Relaxed structures from a DFT study of Ni(iPr-dad)2 adsorbed on Si-terminated NiSi2(111)

They can include metastable forms and reference structures, such as a clean host or a free molecule. Learned potentials proposed many of the starting structures, and made any amorphous part.

A slab (C16H32N4Ni49Si96), relaxed in rev-vdW-DF2 with the first 72 atoms held:
197
Lattice="13.3188 0 0 -6.6594 11.5344 0 0 0 32.5" pbc="T T F"
Si 2.22 0 6
Si 8.879 0 6
Si -1.11 1.922 6
Si 5.549 1.922 6
Si 2.22 3.845 6
Si 8.879 3.845 6
Si -1.11 5.767 6
Si 5.55 5.767 6
Si -4.44 7.69 6
Si 2.22 7.69 6
Si -1.11 9.612 6
Si 5.55 9.612 6
Ni 4.44 0 6.785
Ni 11.099 0 6.785
Ni 1.11 1.922 6.785
Ni 7.769 1.922 6.785
Ni -2.22 3.845 6.785
Ni 4.44 3.845 6.785
Ni 1.11 5.767 6.785
Ni 7.769 5.767 6.785
Ni -2.22 7.69 6.785
Ni 4.44 7.69 6.785
Ni -5.549 9.612 6.785
Ni 1.11 9.612 6.785
Si 0 0 7.57
Si 6.659 0 7.57
Si 3.33 1.922 7.57
Si 9.989 1.922 7.57
Si 0 3.845 7.57
Si 6.659 3.845 7.57
Si -3.33 5.767 7.57
Si 3.33 5.767 7.57
Si 0 7.69 7.57
Si 6.659 7.69 7.57
Si -3.33 9.612 7.57
Si 3.33 9.612 7.57
Si 4.44 0 9.139
Si 11.099 0 9.139
Si 1.11 1.922 9.139
Si 7.769 1.922 9.139
Si -2.22 3.845 9.139
Si 4.44 3.845 9.139
Si 1.11 5.767 9.139
Si 7.769 5.767 9.139
Si -2.22 7.69 9.139
Si 4.44 7.69 9.139
Si -5.549 9.612 9.139
Si 1.11 9.612 9.139
Ni 0 0 9.924
Ni 6.659 0 9.924
Ni 3.33 1.922 9.924
Ni 9.989 1.922 9.924
Ni 0 3.845 9.924
Ni 6.659 3.845 9.924
Ni -3.33 5.767 9.924
Ni 3.33 5.767 9.924
Ni 0 7.69 9.924
Ni 6.659 7.69 9.924
Ni -3.33 9.612 9.924
Ni 3.33 9.612 9.924
Si 2.22 0 10.709
Si 8.879 0 10.709
Si -1.11 1.922 10.709
Si 5.549 1.922 10.709
Si 2.22 3.845 10.709
Si 8.879 3.845 10.709
Si -1.11 5.767 10.709
Si 5.55 5.767 10.709
Si -4.44 7.69 10.709
Si 2.22 7.69 10.709
Si -1.11 9.612 10.709
Si 5.55 9.612 10.709
Si 0.005 0.009 12.275
Si 6.665 0.008 12.276
Si 3.335 1.931 12.277
Si 9.993 1.931 12.276
Si 0.005 3.854 12.274
Si 6.665 3.853 12.277
Si -3.324 5.775 12.277
Si 3.336 5.777 12.276
Si 0.008 7.699 12.275
Si 6.664 7.7 12.275
Si -3.325 9.62 12.277
Si 3.335 9.621 12.277
Ni 2.223 0.006 13.068
Ni 8.883 0.007 13.069
Ni -1.106 1.93 13.068
Ni 5.555 1.928 13.066
Ni 2.223 3.854 13.066
Ni 8.883 3.851 13.067
Ni -1.102 5.775 13.068
Ni 5.555 5.777 13.064
Ni -4.437 7.694 13.069
Ni 2.225 7.697 13.072
Ni -1.105 9.617 13.069
Ni 5.554 9.621 13.069
Si 1.111 1.928 13.849
Si 4.444 3.85 13.846
Si 4.443 0.003 13.852
Si 11.101 0.004 13.854
Si 7.771 1.927 13.855
Si -2.219 3.849 13.852
Si 1.114 5.771 13.857
Si 7.77 5.767 13.859
Si -2.217 7.693 13.852
Si 4.445 7.693 13.856
Si -5.548 9.614 13.854
Si 1.112 9.616 13.855
Si 2.224 0.004 15.444
Si 8.88 0.011 15.447
Si -1.106 1.93 15.445
Si 8.885 3.846 15.45
Si 2.225 3.857 15.443
Si -1.097 5.777 15.443
Si 5.55 5.781 15.447
Si -4.441 7.694 15.444
Si -1.103 9.618 15.449
Si 5.557 1.929 15.451
Si 2.226 7.696 15.452
Si 5.557 9.623 15.45
Ni 4.444 3.856 16.144
Ni 4.447 0.002 16.161
Ni 11.102 0.01 16.162
Ni 1.114 1.932 16.156
Ni 7.772 1.932 16.163
Ni -2.211 3.853 16.16
Ni 1.117 5.776 16.171
Ni 7.77 5.764 16.171
Ni -2.217 7.696 16.161
Ni 4.448 7.704 16.168
Ni -5.544 9.615 16.164
Ni 1.113 9.62 16.165
Si 0.007 0.012 16.896
Si 6.666 0.012 16.909
Si 3.336 1.923 16.87
Si 9.992 1.93 16.904
Si 0.004 3.852 16.896
Si 6.653 3.855 16.944
Si -3.321 5.776 16.864
Si 3.345 5.776 16.905
Si 0.004 7.697 16.907
Si 6.671 7.681 16.903
Si -3.326 9.617 16.897
Si 3.33 9.623 16.887
H 2.74 3.651 19.047
H 9.164 4.398 18.962
H 7.357 2.587 19.246
H 5.266 9.9 19.163
H 4.783 2.788 19.333
C 6.855 3.489 19.607
H 4.841 7.508 19.552
H 6.78 9.101 19.666
C 5.442 3.544 19.765
H 9.09 6.654 19.982
C 5.772 9.39 19.998
C 2.64 3.731 20.14
C 8.986 4.489 20.057
H 3.007 9.028 20.108
N 7.522 4.49 20.209
H -2.659 5.845 20.234
H 3.328 5.754 20.237
H 9.25 2.333 20.37
H 10.745 3.285 20.446
H 1.598 4.008 20.354
C 4.964 8.165 20.43
N 5.004 4.569 20.47
C 9.59 5.818 20.493
H 2.825 2.738 20.581
C 9.677 3.287 20.714
C 3.57 4.789 20.724
H 5.87 10.113 20.823
C 3.573 8.568 20.933
Ni 6.412 5.649 21.175
H 3.007 7.7 21.297
N 5.728 7.38 21.416
H 9.49 5.975 21.577
H 3.639 9.304 21.748
H 9.596 3.325 21.81
C 3.345 4.935 22.232
H 2.3 5.212 22.434
C 6.011 7.919 22.597
H 3.554 3.978 22.736
H 4.004 5.702 22.66
H 6.574 3.324 22.813
N 7.115 5.928 22.897
H 5.675 8.917 22.885
H 8.684 4.6 23.062
C 6.789 7.099 23.435
C 7.815 4.893 23.672
C 6.908 3.665 23.803
H 7.447 2.843 24.297
H 6.017 3.912 24.402
H 7.083 7.393 24.443
C 8.335 5.347 25.035
H 8.995 6.222 24.951
H 8.915 4.529 25.485
H 7.513 5.59 25.725

A slab (C16H32N4Ni49Si96), relaxed in rev-vdW-DF2 with the first 72 atoms held:
197
Lattice="13.3188 0 0 -6.6594 11.5344 0 0 0 32.5" pbc="T T F"
Si 2.22 0 6
Si 8.879 0 6
Si -1.11 1.922 6
Si 5.549 1.922 6
Si 2.22 3.845 6
Si 8.879 3.845 6
Si -1.11 5.767 6
Si 5.55 5.767 6
Si -4.44 7.69 6
Si 2.22 7.69 6
Si -1.11 9.612 6
Si 5.55 9.612 6
Ni 4.44 0 6.785
Ni 11.099 0 6.785
Ni 1.11 1.922 6.785
Ni 7.769 1.922 6.785
Ni -2.22 3.845 6.785
Ni 4.44 3.845 6.785
Ni 1.11 5.767 6.785
Ni 7.769 5.767 6.785
Ni -2.22 7.69 6.785
Ni 4.44 7.69 6.785
Ni -5.549 9.612 6.785
Ni 1.11 9.612 6.785
Si 0 0 7.57
Si 6.659 0 7.57
Si 3.33 1.922 7.57
Si 9.989 1.922 7.57
Si 0 3.845 7.57
Si 6.659 3.845 7.57
Si -3.33 5.767 7.57
Si 3.33 5.767 7.57
Si 0 7.69 7.57
Si 6.659 7.69 7.57
Si -3.33 9.612 7.57
Si 3.33 9.612 7.57
Si 4.44 0 9.139
Si 11.099 0 9.139
Si 1.11 1.922 9.139
Si 7.769 1.922 9.139
Si -2.22 3.845 9.139
Si 4.44 3.845 9.139
Si 1.11 5.767 9.139
Si 7.769 5.767 9.139
Si -2.22 7.69 9.139
Si 4.44 7.69 9.139
Si -5.549 9.612 9.139
Si 1.11 9.612 9.139
Ni 0 0 9.924
Ni 6.659 0 9.924
Ni 3.33 1.922 9.924
Ni 9.989 1.922 9.924
Ni 0 3.845 9.924
Ni 6.659 3.845 9.924
Ni -3.33 5.767 9.924
Ni 3.33 5.767 9.924
Ni 0 7.69 9.924
Ni 6.659 7.69 9.924
Ni -3.33 9.612 9.924
Ni 3.33 9.612 9.924
Si 2.22 0 10.709
Si 8.879 0 10.709
Si -1.11 1.922 10.709
Si 5.549 1.922 10.709
Si 2.22 3.845 10.709
Si 8.879 3.845 10.709
Si -1.11 5.767 10.709
Si 5.55 5.767 10.709
Si -4.44 7.69 10.709
Si 2.22 7.69 10.709
Si -1.11 9.612 10.709
Si 5.55 9.612 10.709
Si 0.005 0.008 12.279
Si 6.665 0.01 12.276
Si 3.334 1.932 12.278
Si 9.995 1.933 12.276
Si 0.005 3.854 12.276
Si 6.665 3.854 12.277
Si -3.325 5.777 12.275
Si 3.335 5.777 12.275
Si 0.006 7.696 12.276
Si 6.665 7.697 12.276
Si -3.325 9.621 12.277
Si 3.334 9.621 12.273
Ni 2.224 0.007 13.069
Ni 8.885 0.008 13.068
Ni -1.105 1.931 13.07
Ni 5.555 1.93 13.065
Ni 2.224 3.855 13.06
Ni 8.885 3.854 13.07
Ni -1.108 5.773 13.069
Ni 5.552 5.773 13.069
Ni -4.436 7.697 13.071
Ni 2.225 7.699 13.067
Ni -1.104 9.618 13.064
Ni 5.551 9.616 13.067
Si 4.443 0.005 13.845
Si 11.102 0.004 13.851
Si 1.117 1.929 13.853
Si 7.77 1.927 13.854
Si -2.217 3.848 13.857
Si 4.439 3.845 13.855
Si 1.113 5.77 13.851
Si 7.771 5.772 13.854
Si -2.217 7.693 13.852
Si 4.441 7.69 13.856
Si -5.548 9.617 13.855
Si 1.113 9.616 13.85
Si 8.883 0.008 15.446
Si -1.102 1.936 15.448
Si 2.214 3.863 15.447
Si 8.888 3.856 15.448
Si -1.11 5.771 15.449
Si 5.547 5.769 15.445
Si 2.23 7.698 15.446
Si -1.109 9.622 15.438
Si 5.548 9.612 15.441
Si 2.231 0.006 15.46
Si 5.555 1.928 15.453
Si -4.435 7.699 15.452
Ni 4.45 0.01 16.143
Ni 11.102 0.008 16.16
Ni 1.12 1.934 16.156
Ni 7.777 1.93 16.163
Ni 4.433 3.844 16.159
Ni -2.215 3.851 16.171
Ni 1.11 5.783 16.159
Ni 7.769 5.776 16.163
Ni -2.219 7.697 16.159
Ni 4.444 7.691 16.169
Ni -5.546 9.62 16.166
Ni 1.115 9.62 16.157
Si 6.662 0.002 16.898
Si 13.317 -0.001 16.863
Si 9.994 1.93 16.899
Si 0.013 3.851 16.911
Si 6.659 3.852 16.873
Si -3.327 5.776 16.91
Si 3.334 5.757 16.901
Si -0.001 7.704 16.868
Si 6.663 7.698 16.895
Si -3.317 9.626 16.912
Si 3.334 9.619 16.903
Si 3.324 1.928 16.971
H 0.834 1.265 18.885
H 3.356 0.439 18.99
H 5.59 1.756 18.952
C 3.392 1.516 19.208
H 1.487 5.355 19.316
H 5.294 5.604 19.299
H 1.756 7.82 19.274
C 4.68 2.121 19.45
H -0.547 6.651 19.568
H 6.657 3.543 19.671
H 3.216 7.042 19.936
C 1.106 1.392 19.959
N 2.4 2.073 19.985
H -0.073 3.201 20.08
C 2.15 7.233 20.119
H -4.74 10.884 20.08
N 4.685 3.154 20.247
C 5.717 5.379 20.29
C 1.369 5.923 20.255
H 6.668 5.923 20.391
H 6.851 11.026 20.448
H -0.947 1.72 20.544
C 5.948 3.88 20.454
C -0.125 6.179 20.47
C 0.021 2.239 20.604
C -5.492 11.52 20.57
H -0.671 5.243 20.654
Ni 2.947 3.504 21.044
H 2.053 7.843 21.031
H 5.014 5.74 21.057
N 1.962 5.079 21.308
H -0.306 6.861 21.315
H 1.401 0.037 21.644
H 0.252 2.442 21.662
C 6.543 3.552 21.821
H 6.685 2.468 21.946
H 7.52 4.045 21.929
H 5.882 3.919 22.618
C 1.8 5.426 22.582
N 3.055 3.537 22.921
H 1.23 6.306 22.888
H 4.381 1.969 23.078
H 2.061 1.091 23.317
C 2.425 4.559 23.492
C 3.674 2.486 23.745
C 2.608 1.478 24.186
H 2.391 4.699 24.575
H 3.073 0.632 24.713
H 5.144 3.824 24.663
H 1.885 1.955 24.865
C 4.447 3.026 24.952
H 5.026 2.212 25.41
H 3.77 3.422 25.724

A slab (C16H32N4Ni49Si96), relaxed in rev-vdW-DF2 with the first 72 atoms held:
197
Lattice="13.3188 0 0 -6.6594 11.5344 0 0 0 32.5" pbc="T T F"
Si 2.22 0 6
Si 8.879 0 6
Si -1.11 1.922 6
Si 5.549 1.922 6
Si 2.22 3.845 6
Si 8.879 3.845 6
Si -1.11 5.767 6
Si 5.55 5.767 6
Si -4.44 7.69 6
Si 2.22 7.69 6
Si -1.11 9.612 6
Si 5.55 9.612 6
Ni 4.44 0 6.785
Ni 11.099 0 6.785
Ni 1.11 1.922 6.785
Ni 7.769 1.922 6.785
Ni -2.22 3.845 6.785
Ni 4.44 3.845 6.785
Ni 1.11 5.767 6.785
Ni 7.769 5.767 6.785
Ni -2.22 7.69 6.785
Ni 4.44 7.69 6.785
Ni -5.549 9.612 6.785
Ni 1.11 9.612 6.785
Si 0 0 7.57
Si 6.659 0 7.57
Si 3.33 1.922 7.57
Si 9.989 1.922 7.57
Si 0 3.845 7.57
Si 6.659 3.845 7.57
Si -3.33 5.767 7.57
Si 3.33 5.767 7.57
Si 0 7.69 7.57
Si 6.659 7.69 7.57
Si -3.33 9.612 7.57
Si 3.33 9.612 7.57
Si 4.44 0 9.139
Si 11.099 0 9.139
Si 1.11 1.922 9.139
Si 7.769 1.922 9.139
Si -2.22 3.845 9.139
Si 4.44 3.845 9.139
Si 1.11 5.767 9.139
Si 7.769 5.767 9.139
Si -2.22 7.69 9.139
Si 4.44 7.69 9.139
Si -5.549 9.612 9.139
Si 1.11 9.612 9.139
Ni 0 0 9.924
Ni 6.659 0 9.924
Ni 3.33 1.922 9.924
Ni 9.989 1.922 9.924
Ni 0 3.845 9.924
Ni 6.659 3.845 9.924
Ni -3.33 5.767 9.924
Ni 3.33 5.767 9.924
Ni 0 7.69 9.924
Ni 6.659 7.69 9.924
Ni -3.33 9.612 9.924
Ni 3.33 9.612 9.924
Si 2.22 0 10.709
Si 8.879 0 10.709
Si -1.11 1.922 10.709
Si 5.549 1.922 10.709
Si 2.22 3.845 10.709
Si 8.879 3.845 10.709
Si -1.11 5.767 10.709
Si 5.55 5.767 10.709
Si -4.44 7.69 10.709
Si 2.22 7.69 10.709
Si -1.11 9.612 10.709
Si 5.55 9.612 10.709
Si 0.006 0.009 12.277
Si 6.664 0.009 12.276
Si 3.333 1.932 12.277
Si 9.994 1.932 12.273
Si 0.006 3.855 12.277
Si 6.663 3.854 12.277
Si -3.326 5.776 12.278
Si 3.337 5.776 12.274
Si 0.006 7.699 12.276
Si 6.666 7.698 12.278
Si -3.324 9.619 12.278
Si 3.334 9.621 12.275
Ni 2.224 0.007 13.065
Ni 8.884 0.009 13.066
Ni -1.107 1.93 13.067
Ni 5.551 1.929 13.068
Ni 8.881 3.849 13.068
Ni 2.225 3.855 13.069
Ni -1.107 5.777 13.07
Ni 5.553 5.775 13.073
Ni -4.434 7.696 13.071
Ni 2.227 7.695 13.067
Ni -1.104 9.618 13.061
Ni 5.552 9.619 13.066
Si 11.101 0.004 13.85
Si -2.218 3.85 13.848
Si -5.546 9.616 13.847
Si 1.112 9.615 13.849
Si 1.114 1.924 13.851
Si 7.768 1.924 13.852
Si 4.442 3.849 13.855
Si 1.112 5.772 13.853
Si 7.773 5.772 13.857
Si -2.219 7.699 13.86
Si 4.443 7.694 13.856
Si -2.22 11.533 13.855
Si 8.884 0.012 15.444
Si -1.104 1.93 15.444
Si 5.548 1.923 15.443
Si 8.879 3.847 15.442
Si 2.226 3.855 15.448
Si -1.106 5.782 15.447
Si 2.23 7.694 15.443
Si -1.097 9.616 15.447
Si 5.555 9.618 15.442
Si 2.223 0.006 15.456
Si 5.555 5.777 15.455
Si -4.438 7.703 15.465
Ni -5.547 9.623 16.145
Ni 11.1 0.008 16.157
Ni 1.116 1.931 16.157
Ni 7.766 1.927 16.163
Ni -2.215 3.853 16.155
Ni 4.446 3.851 16.166
Ni 1.114 5.776 16.163
Ni 7.772 5.773 16.168
Ni -2.217 7.708 16.171
Ni 4.446 7.697 16.167
Ni 1.125 9.62 16.156
Ni -2.217 11.527 16.159
Si 13.315 0.004 16.89
Si 3.344 1.92 16.884
Si 9.993 1.934 16.892
Si 6.663 3.849 16.897
Si 0.004 3.853 16.895
Si 3.334 5.774 16.907
Si 9.988 5.766 16.874
Si 0.013 7.707 16.886
Si 6.669 7.709 16.915
Si 3.338 9.619 16.891
Si -0.012 11.527 16.881
Si -3.327 9.624 16.992
H -2.217 7.398 18.801
H -4.504 8.802 19.041
H -4.882 11.336 19.007
H 1.628 1.886 19.226
C -3.658 9.496 19.186
H 8.865 0.743 19.288
H 6.408 0.728 19.536
C -4.014 10.867 19.485
H 1.643 10.649 19.747
C -2.272 7.643 19.888
N -2.569 9.073 19.939
H 8.972 6.915 19.971
H -0.133 7.972 20.021
C 8.4 0.154 20.094
H 3.963 1.942 20.123
H 7.554 2.811 20.126
C 1.818 1.908 20.308
H -3.115 5.694 20.324
H -0.64 6.279 20.267
N -3.241 11.488 20.333
C 7.032 0.74 20.447
C -3.38 6.753 20.471
C -0.902 7.328 20.475
H 1.742 2.959 20.625
C 3.197 1.373 20.687
H 1.023 1.338 20.816
C 7.135 2.188 20.932
H 9.076 0.173 20.963
Ni -1.845 10.361 21.042
H 6.148 2.592 21.199
N -0.32 11.395 21.406
H -3.516 6.93 21.548
H -0.872 7.487 21.563
H 7.797 2.275 21.808
C 3.441 1.568 22.184
H 3.395 2.639 22.431
H -4.19 9.577 22.386
H 4.419 1.177 22.489
C 0.181 11.229 22.622
H 2.663 1.047 22.764
N -1.568 9.75 22.807
H 7.737 0.214 22.969
H -2.451 7.892 22.969
C -3.911 9.388 23.432
C -0.535 10.317 23.421
C -2.482 8.845 23.524
H -4.619 8.665 23.862
H -3.995 10.334 23.989
H -0.271 10.107 24.458
C -2.097 8.549 24.971
H -1.091 8.114 25.051
H -2.809 7.822 25.386
H -2.142 9.454 25.597

A slab (C16H32N4Ni49Si96), relaxed in rev-vdW-DF2 with the first 72 atoms held:
197
Lattice="13.3188 0 0 -6.6594 11.5344 0 0 0 32.5" pbc="T T F"
Si 2.22 0 6
Si 8.879 0 6
Si -1.11 1.922 6
Si 5.549 1.922 6
Si 2.22 3.845 6
Si 8.879 3.845 6
Si -1.11 5.767 6
Si 5.55 5.767 6
Si -4.44 7.69 6
Si 2.22 7.69 6
Si -1.11 9.612 6
Si 5.55 9.612 6
Ni 4.44 0 6.785
Ni 11.099 0 6.785
Ni 1.11 1.922 6.785
Ni 7.769 1.922 6.785
Ni -2.22 3.845 6.785
Ni 4.44 3.845 6.785
Ni 1.11 5.767 6.785
Ni 7.769 5.767 6.785
Ni -2.22 7.69 6.785
Ni 4.44 7.69 6.785
Ni -5.549 9.612 6.785
Ni 1.11 9.612 6.785
Si 0 0 7.57
Si 6.659 0 7.57
Si 3.33 1.922 7.57
Si 9.989 1.922 7.57
Si 0 3.845 7.57
Si 6.659 3.845 7.57
Si -3.33 5.767 7.57
Si 3.33 5.767 7.57
Si 0 7.69 7.57
Si 6.659 7.69 7.57
Si -3.33 9.612 7.57
Si 3.33 9.612 7.57
Si 4.44 0 9.139
Si 11.099 0 9.139
Si 1.11 1.922 9.139
Si 7.769 1.922 9.139
Si -2.22 3.845 9.139
Si 4.44 3.845 9.139
Si 1.11 5.767 9.139
Si 7.769 5.767 9.139
Si -2.22 7.69 9.139
Si 4.44 7.69 9.139
Si -5.549 9.612 9.139
Si 1.11 9.612 9.139
Ni 0 0 9.924
Ni 6.659 0 9.924
Ni 3.33 1.922 9.924
Ni 9.989 1.922 9.924
Ni 0 3.845 9.924
Ni 6.659 3.845 9.924
Ni -3.33 5.767 9.924
Ni 3.33 5.767 9.924
Ni 0 7.69 9.924
Ni 6.659 7.69 9.924
Ni -3.33 9.612 9.924
Ni 3.33 9.612 9.924
Si 2.22 0 10.709
Si 8.879 0 10.709
Si -1.11 1.922 10.709
Si 5.549 1.922 10.709
Si 2.22 3.845 10.709
Si 8.879 3.845 10.709
Si -1.11 5.767 10.709
Si 5.55 5.767 10.709
Si -4.44 7.69 10.709
Si 2.22 7.69 10.709
Si -1.11 9.612 10.709
Si 5.55 9.612 10.709
Si 0.006 0.011 12.275
Si 6.663 0.009 12.28
Si 3.335 1.932 12.277
Si 9.994 1.932 12.276
Si 0.003 3.854 12.277
Si 6.665 3.853 12.278
Si -3.323 5.777 12.275
Si 3.334 5.778 12.277
Si 0.005 7.699 12.273
Si 6.664 7.7 12.277
Si -3.326 9.621 12.277
Si 3.335 9.623 12.276
Ni 2.225 0.009 13.071
Ni 8.883 0.009 13.07
Ni -1.106 1.929 13.069
Ni 5.553 1.93 13.07
Ni 2.221 3.853 13.065
Ni 8.885 3.855 13.059
Ni -1.105 5.777 13.069
Ni 5.553 5.775 13.063
Ni -4.436 7.695 13.068
Ni 2.222 7.699 13.068
Ni -1.109 9.615 13.069
Ni 5.554 9.623 13.067
Si 4.442 3.851 13.846
Si 4.443 0.005 13.857
Si 11.1 0.005 13.856
Si 1.111 1.927 13.853
Si 7.77 1.934 13.853
Si -2.22 3.85 13.851
Si 1.112 5.773 13.852
Si 7.769 5.767 13.855
Si -2.22 7.692 13.858
Si 4.442 7.693 13.851
Si -5.546 9.617 13.851
Si 1.111 9.617 13.853
Si 8.885 0.015 15.447
Si -1.106 1.926 15.448
Si 2.228 3.853 15.441
Si 8.896 3.852 15.446
Si -1.108 5.781 15.448
Si -4.435 7.689 15.444
Si 2.223 7.698 15.447
Si -1.111 9.612 15.444
Si 5.552 9.628 15.444
Si 2.225 0.011 15.452
Si 5.549 1.939 15.464
Si 5.55 5.773 15.451
Ni 4.441 3.861 16.144
Ni 4.444 0.008 16.167
Ni 11.101 0.01 16.169
Ni 1.116 1.928 16.161
Ni 7.772 1.941 16.155
Ni -2.207 3.855 16.159
Ni 1.114 5.778 16.16
Ni 7.772 5.761 16.16
Ni -2.222 7.695 16.173
Ni 4.442 7.701 16.157
Ni -5.544 9.618 16.157
Ni 1.114 9.62 16.161
Si 0.005 0.007 16.911
Si 6.66 0.003 16.865
Si 3.336 1.942 16.915
Si 9.984 1.939 16.899
Si 0.012 3.852 16.872
Si 3.331 5.774 16.902
Si 9.977 5.767 16.908
Si 0.003 7.698 16.906
Si 6.666 7.69 16.855
Si -3.328 9.621 16.896
Si 3.334 9.62 16.899
Si 6.666 3.853 16.988
H 7.051 1.323 18.913
H 5.354 3.141 18.975
H 5.314 5.721 19.071
C 6.269 3.716 19.195
H 10.45 3.793 19.345
H -0.851 5.251 19.32
H 8.26 7.722 19.275
H 5.601 7.936 19.403
H -0.742 2.663 19.526
C 6.103 5.116 19.534
H 9.384 1.441 19.706
C 7.243 1.649 19.962
N 7.236 3.11 19.974
H -2.258 6.114 19.989
C -1.558 5.284 20.163
C 11.016 3.95 20.279
H 1.91 11.519 20.328
C 8.59 1.084 20.38
C -1.331 2.78 20.449
N 6.957 5.583 20.4
C 8.229 7.677 20.375
H 5.133 1.509 20.55
C 5.69 7.771 20.488
H 11.455 1.837 20.637
H 9.112 7.124 20.725
H -0.608 11.527 20.695
C 6.109 1.084 20.827
H 4.776 7.264 20.835
H 8.274 8.705 20.764
C 6.947 6.987 20.852
H 5.733 8.761 20.965
Ni 8.166 4.247 21.1
H -0.987 5.49 21.083
H -0.62 2.952 21.272
N 10.006 4.034 21.349
H 8.841 1.389 21.407
H 6.299 1.298 21.891
H 7.004 6.922 21.951
H 5.482 5.168 22.517
H 5.632 3.4 22.598
C 10.39 3.961 22.621
H -1.892 3.787 22.918
N 8.143 4.315 22.991
C 5.664 4.322 23.193
C 9.341 4.119 23.538
H 4.848 4.293 23.93
C 6.999 4.466 23.913
H 7.002 6.645 23.991
H 7.079 3.642 24.649
H 9.476 4.06 24.622
C 7.078 5.792 24.681
H 8.025 5.883 25.231
H 6.251 5.861 25.403
